Relaxed surfaces of Se7Nb8Ta8In (P4mm)

Miller indices refer to the conventional cell with roughly a = 6.8 Å, c = 9.9 Å. A slab's termination, or an adsorbate's site, needn't be the most stable one. Unless it was free, the lattice is the bulk crystal's, which may come from another functional.

A (001) slab (1 In, 8 Nb, 7 Se and 8 Ta atoms), relaxed in RPBE with the first 12 atoms held:
24
Lattice="6.8288 0 0 0 6.8288 0 0 0 22.696" pbc="T T F"
In 0 0 6.198
Se 3.414 3.414 6.644
Se 3.414 0 6.765
Se 0 3.414 6.765
Nb 1.725 1.725 7.91
Nb 5.104 1.725 7.91
Nb 1.725 5.104 7.91
Nb 5.104 5.104 7.91
Ta 0 0 9.535
Ta 3.414 3.414 9.538
Ta 3.414 0 9.58
Ta 0 3.414 9.58
Ta 1.704 1.704 11.122
Ta 5.125 1.704 11.122
Ta 1.704 5.125 11.122
Ta 5.125 5.125 11.122
Nb 0 0 12.779
Nb 3.414 0 12.78
Nb 0 3.414 12.78
Nb 3.414 3.414 12.785
Se 1.713 1.713 13.994
Se 5.116 1.713 13.994
Se 1.713 5.116 13.994
Se 5.116 5.116 13.994

A (001) slab with H added as an adsorbate (1 H, 1 In, 8 Nb, 7 Se and 8 Ta atoms), relaxed in RPBE with the first 12 atoms held:
25
Lattice="6.8288 0 0 0 6.8288 0 0 0 22.696" pbc="T T F"
Se 1.713 1.713 6.202
Se 5.116 1.713 6.202
Se 1.713 5.116 6.202
Se 5.116 5.116 6.202
Nb 0 0 7.417
Nb 3.414 0 7.415
Nb 0 3.414 7.415
Nb 3.414 3.414 7.411
Ta 1.704 1.704 9.074
Ta 5.125 1.704 9.074
Ta 1.704 5.125 9.074
Ta 5.125 5.125 9.074
Ta 3.414 0 10.616
Ta 0 3.414 10.616
Ta 3.414 3.414 10.634
Ta 0 0 10.668
Nb 1.744 1.744 12.268
Nb 5.085 1.744 12.268
Nb 1.744 5.085 12.268
Nb 5.085 5.085 12.268
Se 3.414 0 13.441
Se 0 3.414 13.441
Se 3.414 3.414 13.543
In 0 0 13.911
H 0 0 15.652

A (001) slab with H added as an adsorbate (1 H, 1 In, 8 Nb, 7 Se and 8 Ta atoms), relaxed in RPBE with the first 12 atoms held:
25
Lattice="6.8288 0 0 0 6.8288 0 0 0 22.696" pbc="T T F"
Se 1.713 1.713 6.202
Se 5.116 1.713 6.202
Se 1.713 5.116 6.202
Se 5.116 5.116 6.202
Nb 0 0 7.417
Nb 3.414 0 7.415
Nb 0 3.414 7.415
Nb 3.414 3.414 7.411
Ta 1.704 1.704 9.074
Ta 5.125 1.704 9.074
Ta 1.704 5.125 9.074
Ta 5.125 5.125 9.074
Ta 6.828 3.415 10.611
Ta 3.415 6.828 10.611
Ta 0.005 0.005 10.673
Ta 3.417 3.417 10.667
Nb 5.078 1.731 12.289
Nb 1.731 5.078 12.289
Nb 5.109 5.109 12.274
Nb 1.712 1.712 12.356
Se 6.796 3.399 13.407
Se 3.399 6.796 13.407
Se 3.418 3.418 13.575
In 6.795 6.795 14.035
H 1.375 1.375 14.212

A (001) slab with H added as an adsorbate (1 H, 1 In, 8 Nb, 7 Se and 8 Ta atoms), relaxed in RPBE with the first 12 atoms held:
25
Lattice="6.8288 0 0 0 6.8288 0 0 0 22.696" pbc="T T F"
In 0 0 6.198
Se 3.414 3.414 6.644
Se 3.414 0 6.765
Se 0 3.414 6.765
Nb 1.725 1.725 7.91
Nb 5.104 1.725 7.91
Nb 1.725 5.104 7.91
Nb 5.104 5.104 7.91
Ta 0 0 9.535
Ta 3.414 3.414 9.538
Ta 3.414 0 9.58
Ta 0 3.414 9.58
Ta 1.704 1.634 11.127
Ta 5.125 1.707 11.139
Ta 5.125 5.122 11.139
Ta 1.704 5.195 11.127
H 1.72 3.414 11.813
Nb 3.423 0 12.808
Nb 6.823 0 12.805
Nb 3.425 3.414 12.823
Nb 6.82 3.414 12.81
Se 1.714 1.687 14.045
Se 5.119 1.712 14.021
Se 1.714 5.141 14.045
Se 5.119 5.116 14.021

A (001) slab (1 In, 8 Nb, 7 Se and 8 Ta atoms), relaxed in RPBE with the first 12 atoms held:
24
Lattice="6.8288 0 0 0 6.8288 0 0 0 22.696" pbc="T T F"
Se 1.713 1.713 6.202
Se 5.116 1.713 6.202
Se 1.713 5.116 6.202
Se 5.116 5.116 6.202
Nb 0 0 7.417
Nb 3.414 0 7.415
Nb 0 3.414 7.415
Nb 3.414 3.414 7.411
Ta 1.704 1.704 9.074
Ta 5.125 1.704 9.074
Ta 1.704 5.125 9.074
Ta 5.125 5.125 9.074
Ta 3.414 0 10.617
Ta 0 3.414 10.617
Ta 0 0 10.66
Ta 3.414 3.414 10.662
Nb 1.727 1.727 12.288
Nb 5.102 1.727 12.288
Nb 1.727 5.102 12.287
Nb 5.102 5.102 12.287
Se 3.414 0 13.434
Se 0 3.415 13.434
Se 3.414 3.415 13.561
In 0 0 13.989
